Relaxed structures from a DFT study of the asymmetric 48.6° grain boundary (2 -5 0)/(-14 -1 8) (Σ87) in L12 Al3Sc

They can include metastable forms and reference structures, such as a clean host or a free molecule. Learned potentials proposed many of the starting structures, and made any amorphous part.

A form of the boundary (378 Al and 126 Sc atoms), relaxed in r2SCAN:
504
Lattice="12.2598 0 -0.0033 0 22.0071 0.0126 -0.4553 -4.0371 32.7876" pbc="T T T"
Al 6.13 0 0
Al 10.225 -0.002 0.015
Sc 4.091 11.006 0.006
Al 8.166 17.446 0.35
Al 2.061 6.447 0.404
Al 6.14 6.453 0.4
Al 10.219 6.45 0.408
Al 4.077 17.45 0.361
Al 12.244 17.452 0.352
Al 2.043 12.894 0.744
Al 6.123 12.896 0.748
Al 10.206 12.894 0.744
Sc 0.004 1.905 0.776
Sc 4.085 1.903 0.773
Sc 8.184 1.898 0.768
Al 6.119 19.346 1.121
Al 2.031 19.359 1.13
Al 10.211 19.355 1.128
Al 0.002 8.347 1.163
Al 8.173 8.349 1.168
Al 4.108 8.355 1.172
Al 6.136 3.799 1.533
Al 10.22 3.799 1.53
Sc 0.001 14.794 1.489
Sc 4.083 14.788 1.494
Sc 8.139 14.789 1.505
Al 2.053 3.795 1.569
Al 2.057 10.237 1.917
Al 6.134 10.243 1.919
Al 10.213 10.243 1.911
Al 8.188 21.249 1.889
Al -0.009 21.252 1.918
Al 4.076 21.26 1.901
Al 10.195 16.685 2.24
Sc 0.021 5.702 2.294
Sc 4.104 5.707 2.314
Sc 8.163 5.69 2.304
Al 2.037 16.694 2.258
Al 6.107 16.698 2.261
Al 2.033 1.107 2.643
Al -0.001 12.127 2.645
Al 8.174 12.126 2.649
Al 6.129 1.14 2.666
Al 10.241 1.132 2.685
Al 4.084 12.133 2.664
Sc -0.007 18.588 3.014
Sc 4.057 18.608 3.01
Sc 8.164 18.592 3.013
Al 2.068 7.583 3.101
Al 6.136 7.593 3.091
Al 10.222 7.57 3.083
Al 8.17 3.024 3.418
Al 2.044 14.032 3.392
Al 6.105 14.035 3.434
Al 10.199 14.019 3.365
Al -0.031 3.059 3.484
Al 4.126 3.057 3.454
Al 6.111 20.506 3.732
Sc 0.01 9.47 3.814
Sc 8.173 9.486 3.838
Al 2.02 20.492 3.805
Al 10.241 20.489 3.835
Sc 4.11 9.483 3.854
Al -0.018 15.936 4.108
Al 4.075 15.926 4.128
Al 6.1 4.926 4.236
Al 10.248 4.881 4.168
Al 2.065 4.971 4.245
Al 8.114 15.931 4.162
Sc 8.22 0.385 4.546
Sc 0.008 0.402 4.633
Sc 4.043 0.408 4.592
Al 2.055 11.358 4.585
Al 6.132 11.374 4.594
Al 10.225 11.367 4.576
Al 10.179 17.835 4.891
Al 6.1 17.89 4.909
Al 2.051 2.404 5.024
Al 0.037 6.782 5.005
Al 8.146 6.833 4.976
Al 2.014 17.901 4.999
Al 4.131 6.819 5.058
Al 6.109 2.249 5.336
Sc 4.086 13.229 5.317
Sc -0.009 13.291 5.255
Sc 8.161 13.262 5.269
Al 10.226 2.27 5.396
Al 8.148 19.744 5.636
Al 10.242 8.73 5.72
Al 2.073 8.722 5.759
Al 6.167 8.732 5.82
Al -0.005 19.734 5.796
Al 4.048 19.786 5.757
Al 10.171 15.156 5.942
Sc 8.121 4.168 6.02
Al 2.031 15.222 5.98
Al 6.087 15.136 6.214
Al 6.198 -0.475 6.255
Sc 4.062 4.086 6.297
Sc 0.166 4.049 6.387
Al 1.992 -0.643 6.493
Al 0.022 10.582 6.495
Al 8.161 10.672 6.522
Al 4.14 17.134 6.505
Al 10.211 6.048 6.567
Al 4.167 10.634 6.616
Al 10.272 -0.332 6.679
Sc -0.068 16.995 6.705
Al 2.1 6.202 6.758
Sc 8.047 17.122 6.787
Al 6.165 6.062 6.975
Al 1.955 12.502 7.11
Al 7.974 1.534 7.203
Al 10.252 12.587 7.186
Al 10.1 19.083 7.434
Al 2.36 1.815 7.461
Al 6.197 12.511 7.636
Sc 8.307 7.923 7.696
Sc 12.124 7.816 7.798
Sc 4.239 7.982 7.814
Al 3.872 14.512 7.804
Al 10.017 3.354 7.889
Al 8.238 14.384 7.917
Al 5.716 19.023 7.895
Al 11.997 1.368 8.034
Al 0.149 14.39 8.044
Sc 2.148 18.839 7.989
Sc 4.346 -0.265 8.208
Al 6.355 3.548 8.153
Al 2.08 9.79 8.232
Al 10.239 10.126 8.179
Sc 7.964 20.85 8.324
Al 10.123 16.132 8.397
Al 2.272 4.485 8.642
Al 3.982 16.946 9.035
Al 10.079 5.922 9.106
Al 1.726 -0.548 9.19
Al 7.698 10.478 9.161
Sc 3.595 12.024 9.232
Al 9.45 1.113 9.301
Al 4.343 2.502 9.289
Sc 0.251 11.628 9.322
Al 11.653 18.222 9.269
Al 12.008 4.081 9.502
Al 7.433 5.613 9.505
Al 1.279 16.421 9.508
Al 10.405 13.706 9.634
Sc 5.971 15.046 9.575
Al 2.257 7.167 9.713
Sc 11.262 -0.984 9.925
Al 6.569 0.842 9.909
Sc 8.688 18.117 9.868
Al 5.247 9.976 10.029
Al 3.889 19.615 10.036
Al 10.066 8.485 10.105
Sc 1.729 2.139 10.283
Sc 4.538 5.253 10.293
Al 7.841 13.061 10.262
Al 9.295 3.677 10.447
Al 3.235 14.621 10.493
Al 12.074 6.755 10.69
Al 5.961 17.712 10.733
Sc 7.242 8.185 10.845
Al 2.41 9.79 10.873
Al 10.68 16.188 10.854
Al 1.214 19.26 10.865
Al 3.847 0.261 10.994
Al 8.692 -1.297 11.054
Al 6.602 3.33 11.088
Sc 9.897 11.264 11.09
Al 11.333 1.769 11.163
Al 5.272 12.784 11.294
Sc 0.468 14.279 11.318
Al 1.811 4.865 11.39
Al 4.44 7.864 11.488
Al 7.958 15.831 11.523
Al 9.285 6.31 11.66
Al 12.067 9.416 11.738
Sc 3.198 17.313 11.654
Sc 5.956 20.42 11.75
Al 10.694 18.852 11.811
Al 1.089 -0.137 11.926
Al 7.231 10.845 11.991
Al 2.475 12.37 11.979
Sc 8.61 1.409 12.062
Al 3.861 2.962 12.076
Sc 11.368 4.443 12.342
Al 9.986 13.904 12.311
Al 6.552 5.939 12.352
Al 5.246 15.445 12.399
Al 0.466 16.954 12.479
Sc 1.811 7.503 12.632
Al 7.948 18.483 12.642
Al 9.292 8.997 12.739
Al 3.213 20.003 12.739
Al 10.68 -0.506 12.823
Sc 4.512 10.492 12.832
Al 5.89 1.057 12.859
Al 12.045 11.985 12.883
Al 1.129 2.551 13.06
Sc 7.271 13.528 13.142
Al 8.624 4.057 13.2
Al 3.859 5.591 13.232
Al 2.5 15.044 13.248
Al 11.345 7.124 13.453
Sc 9.974 16.582 13.487
Al 5.251 18.103 13.505
Al 6.555 8.592 13.597
Sc 0.47 19.601 13.645
Al 7.935 -0.867 13.715
Al 1.801 10.135 13.735
Sc 3.183 0.67 13.791
Al 10.665 2.161 13.949
Al 9.3 11.634 13.881
Sc 5.9 3.696 14.011
Al 4.533 13.163 14
Al 12.034 14.667 14.135
Al 1.125 5.213 14.215
Al 7.249 16.199 14.287
Sc 8.609 6.711 14.357
Al 2.511 17.716 14.404
Al 3.862 8.243 14.466
Al 9.987 19.245 14.532
Al 5.236 -1.233 14.583
Sc 11.346 9.757 14.619
Al 0.452 0.273 14.71
Al 7.932 1.794 14.824
Al 6.573 11.261 14.778
Al 3.179 3.323 14.924
Sc 1.809 12.777 14.852
Al 10.666 4.828 15.122
Al 9.292 14.293 15.07
Al 5.891 6.336 15.216
Sc 4.537 15.82 15.18
Al 12.044 17.333 15.295
Al 1.12 7.865 15.38
Sc 7.261 18.86 15.421
Al 2.507 -1.626 15.492
Al 8.615 9.363 15.528
Sc 9.973 -0.108 15.614
Al 3.859 10.9 15.633
Al 5.222 1.418 15.693
Sc 0.451 2.931 15.849
Al 11.348 12.404 15.765
Al 6.571 13.91 15.941
Al 7.935 4.448 15.987
Al 1.816 15.428 16.047
Sc 3.17 5.971 16.09
Al 9.292 16.953 16.212
Al 10.667 7.473 16.265
Al 4.543 18.477 16.275
Al 12.028 -2.009 16.392
Sc 5.898 8.994 16.395
Al 7.253 -0.488 16.515
Al 1.129 10.516 16.525
Al 2.504 1.036 16.578
Al 9.979 2.561 16.743
Sc 8.626 12.017 16.7
Al 5.225 4.078 16.849
Al 3.861 13.541 16.802
Sc 11.344 15.058 16.941
Al 0.447 5.585 17.024
Al 6.574 16.57 17.096
Al 7.937 7.088 17.157
Sc 1.822 18.096 17.176
Al 3.181 8.626 17.262
Al 9.288 19.615 17.298
Sc 4.535 -0.872 17.369
Al 10.675 10.124 17.41
Al 12.012 0.656 17.491
Sc 7.258 2.169 17.61
Al 5.905 11.652 17.573
Al 2.504 3.695 17.72
Al 1.13 13.161 17.667
Sc 9.987 5.212 17.938
Al 8.617 14.665 17.865
Al 5.223 6.728 18.012
Al 3.864 16.195 17.965
Al 11.344 17.716 18.08
Sc 0.45 8.231 18.171
Al 6.56 19.221 18.207
Al 1.809 -1.256 18.257
Al 7.934 9.746 18.324
Al 9.285 0.273 18.386
Sc 3.187 11.278 18.433
Al 4.546 1.789 18.503
Al 10.67 12.775 18.575
Al -0.238 3.322 18.654
Al 7.263 4.826 18.79
Sc 5.895 14.292 18.778
Al 1.131 15.827 18.84
Al 2.496 6.354 18.909
Sc 8.612 17.318 18.999
Sc 11.325 -1.612 19.145
Al 9.994 7.853 19.055
Al 3.861 18.855 19.075
Al 5.241 9.397 19.193
Al 6.545 -0.114 19.284
Sc 1.822 1.407 19.303
Al 0.45 10.865 19.336
Al 9.296 2.944 19.542
Sc 4.525 4.46 19.648
Al 7.937 12.397 19.558
Al 3.171 13.932 19.589
Al 10.666 15.438 19.73
Al -0.249 6.004 19.906
Al 5.906 16.932 19.931
Sc 7.283 7.496 19.958
Al 1.115 18.495 19.967
Al 8.582 -2.014 20.051
Al 3.847 -0.495 20.148
Al 2.504 8.992 20.051
Sc 9.985 10.486 20.158
Al 11.329 1.034 20.311
Al 6.55 2.543 20.391
Al 5.244 12.05 20.438
Sc 0.428 13.546 20.448
Al 1.809 4.085 20.479
Al 7.935 15.027 20.714
Sc 3.186 16.58 20.728
Al 9.321 5.619 20.811
Al 4.565 7.144 20.799
Al 10.706 18.125 20.864
Sc 5.84 -2.431 21.04
Al 1.102 -0.864 20.978
Sc 8.597 0.676 21.136
Al -0.272 8.572 21.052
Al 2.51 11.678 21.13
Al 3.838 2.158 21.267
Al 7.356 10.125 21.302
Al 9.985 13.123 21.4
Sc 11.327 3.71 21.472
Al 6.523 5.204 21.496
Al 0.462 16.219 21.627
Sc 1.899 6.725 21.7
Al 5.194 14.659 21.702
Al 3.104 19.285 21.736
Al 7.948 17.728 21.795
Al 10.582 -1.271 21.925
Al 1.116 1.801 21.935
Al 9.385 8.199 21.917
Sc 4.554 9.804 21.945
Al 5.834 0.277 22.057
Al -0.279 11.233 22.1
Al 8.56 3.367 22.297
Al 2.5 14.312 22.343
Al 3.955 4.928 22.527
Sc 7.257 12.736 22.497
Sc 10.067 15.85 22.507
Al 1.73 9.504 22.685
Al 7.906 -1.626 22.754
Al 6.549 8.012 22.76
Sc 3.108 -0.128 22.921
Al 5.227 17.147 22.881
Sc 0.534 18.973 22.865
Al 9.539 10.822 23.076
Sc 5.824 2.943 23.215
Al 1.39 4.282 23.156
Al 10.516 1.568 23.282
Al 4.363 12.375 23.284
Al -0.212 13.908 23.288
Al 0.143 -0.234 23.521
Sc 11.545 6.361 23.468
Al 7.452 15.486 23.501
Al 2.345 16.876 23.489
Sc 8.201 5.965 23.557
Al 4.098 7.511 23.629
Al 10.07 18.537 23.6
Al 1.717 12.066 23.683
Al 7.814 1.042 23.754
Al 9.523 13.503 24.148
Al 1.673 1.857 24.393
Sc 3.831 -2.861 24.466
Al 1.557 7.862 24.611
Al 9.716 8.198 24.558
Al 5.441 14.44 24.636
Sc 7.45 18.254 24.582
Al 11.647 3.599 24.746
Sc 9.648 -0.85 24.8
Al -0.201 16.62 24.756
Al 6.079 -1.034 24.895
Al 3.558 3.605 24.872
Al 1.779 14.635 24.901
Al 7.923 3.476 24.985
Sc 7.557 10.007 24.975
Sc -0.328 10.173 24.992
Sc 3.489 10.065 25.094
Al 5.599 5.477 25.154
Al 9.436 16.174 25.328
Al 1.696 -1.095 25.355
Al 1.544 5.402 25.604
Al 3.821 16.454 25.587
Al 9.841 5.487 25.68
Al 5.631 11.927 25.815
Sc 3.749 0.867 26.003
Al 9.696 11.787 26.031
Sc 11.863 0.994 26.085
Al 1.523 18.321 26.11
Al 7.629 7.355 26.174
Al 1.585 11.941 26.222
Al 7.656 0.855 26.285
Al 3.635 7.317 26.268
Al 11.774 7.407 26.295
Al 9.803 18.631 26.297
Sc 11.63 13.94 26.403
Sc 7.734 13.902 26.493
Al 5.598 18.464 26.535
Al 5.708 2.853 26.576
Al 1.624 2.832 26.847
Al 9.764 2.766 26.81
Sc 3.674 13.821 26.769
Al 7.747 -1.798 27.033
Al 11.8 -1.745 26.994
Al 5.629 9.256 26.97
Al 9.722 9.267 27.031
Al 1.554 9.258 27.07
Al 3.648 -1.756 27.154
Al 1.57 15.719 27.394
Sc 3.635 4.726 27.52
Sc 11.805 4.697 27.535
Sc 7.71 4.76 27.472
Al 5.686 15.74 27.453
Al 7.664 11.169 27.731
Al 9.781 0.088 27.79
Al 3.65 11.156 27.814
Al 11.759 11.207 27.785
Al 9.745 15.584 27.766
Al 5.696 0.099 27.88
Al 1.616 0.154 27.899
Al 1.571 6.622 28.213
Al 5.663 6.615 28.196
Al 9.741 6.63 28.205
Sc 3.576 17.604 28.243
Sc 7.753 17.58 28.197
Sc 11.787 17.587 28.156
Al 9.731 13.018 28.544
Al 3.681 2.058 28.628
Al 1.548 13.107 28.622
Al 5.696 13.062 28.553
Al 7.721 2.062 28.662
Al 11.813 2.053 28.682
Sc 7.685 8.506 28.936
Al 1.555 -2.5 28.955
Al 9.775 -2.504 28.985
Sc 3.623 8.503 28.952
Sc 11.785 8.518 28.975
Al 5.684 -2.518 29.057
Al 7.67 14.932 29.335
Al 11.826 14.929 29.305
Al 1.597 3.97 29.425
Al 5.69 3.954 29.356
Al 9.751 3.956 29.398
Al 3.626 14.964 29.372
Al 1.574 10.419 29.707
Al 5.66 10.396 29.699
Al 9.728 10.405 29.688
Sc 3.632 -0.603 29.777
Sc 7.739 -0.619 29.78
Sc 11.803 -0.599 29.775
Al 3.622 5.862 30.141
Al 7.712 5.855 30.126
Al 11.797 5.862 30.145
Al 5.666 16.849 30.124
Al 1.555 16.857 30.105
Al 9.763 16.881 30.146
Al 1.601 1.304 30.55
Al 5.689 1.291 30.529
Al 9.758 1.294 30.531
Sc 3.633 12.298 30.486
Sc 7.691 12.281 30.476
Sc 11.775 12.286 30.496
Al 3.608 -3.26 30.9
Al 7.72 -3.271 30.889
Al 11.805 -3.264 30.872
Al 1.583 7.745 30.878
Al 5.662 7.746 30.871
Al 9.739 7.752 30.873
Al 9.743 14.193 31.221
Sc 3.656 3.2 31.285
Sc 7.712 3.2 31.295
Sc 11.794 3.195 31.301
Al 1.575 14.19 31.26
Al 5.66 14.19 31.256
Al 3.622 9.64 31.622
Al 7.687 9.634 31.618
Al 11.794 9.642 31.627
Al 1.584 -1.366 31.662
Al 5.676 -1.358 31.669
Al 9.765 -1.37 31.66
Al 1.589 5.095 32.046
Al 5.673 5.092 32.042
Al 9.752 5.095 32.046
Sc 3.612 16.091 32.022
Sc 7.711 16.085 32.017
Sc 11.791 16.084 32.014
Al -0.449 0.536 32.438
Al 3.629 0.542 32.44
Al 7.718 0.539 32.429
Al 1.577 11.539 32.382
Al 5.656 11.536 32.39
Al 9.735 11.541 32.385
Al 1.571 -4.017 32.763
Sc -0.455 6.966 32.788
Sc 7.705 6.982 32.783
